Relaxed structures from a DFT study of the gas-phase abstraction Ir(MeCp)(chd) + H → Ir(cyclo[CH2CHCHCHCHCH])(MeCp) + H2; chd: 1,3-cyclohexadiene

They can include metastable forms and fragments. Learned potentials proposed many of the starting structures.

The reactants' complex (12 C, 16 H and 1 Ir atoms, doublet), relaxed in ωB97X-D3(BJ):
29
pbc="F F F"
Ir -0.115 0.003 -0.722
C 3.121 0.745 -0.279
H 3.335 -0.249 0.141
H 2.896 1.428 0.555
H 4.034 1.109 -0.777
C 1.975 0.68 -1.246
C 1.089 1.751 -1.585
H 1.118 2.753 -1.155
C 0.174 1.298 -2.581
H -0.618 1.887 -3.041
C 0.459 -0.077 -2.843
H -0.044 -0.707 -3.575
C 1.591 -0.457 -2.031
H 2.094 -1.423 -2.038
C -0.617 0.826 1.151
H -0.079 1.761 1.342
C -2.091 0.876 1.201
H -2.574 1.845 1.038
C -2.841 -0.223 1.411
H -3.934 -0.137 1.406
C -2.248 -1.597 1.582
H -2.825 -2.167 2.329
H -2.37 -2.139 0.628
C -0.765 -1.57 1.978
H -0.299 -2.54 1.748
H -0.69 -1.436 3.074
C 0.027 -0.438 1.345
H 1.076 -0.408 1.669
H -0.879 -1.392 -0.726
